Relaxed crystal structures

Y2MnSi2 (C2/m), relaxed in r2SCAN:
{"group": "C2/m", "cell": {"a": 10.788, "b": 4.211, "c": 10.064, "beta": 117.93}, "sites": [["Y", "4i", 0.005, 0, 0.1777], ["Y", "4i", 0.1871, 0, 0.6068], ["Mn", "4i", 0.274, 0, 0.1305], ["Si", "4i", 0.3633, 0, 0.9367], ["Si", "4i", 0.4892, 0, 0.6154]]}

YFeSi (P4/nmm), relaxed in revTPSS:
{"group": "P4/nmm", "origin": 2, "cell": {"a": 4.003, "c": 6.457}, "sites": [["Y", "2c", 0.25, 0.25, 0.3154], ["Fe", "2a", 0.75, 0.25, 0], ["Si", "2c", 0.25, 0.25, 0.8231]]}

YNiSi (P4/nmm), relaxed in r2SCAN:
{"group": "P4/nmm", "origin": 2, "cell": {"a": 4.063, "c": 6.429}, "sites": [["Y", "2c", 0.25, 0.25, 0.3152], ["Ni", "2a", 0.75, 0.25, 0], ["Si", "2c", 0.25, 0.25, 0.8105]]}
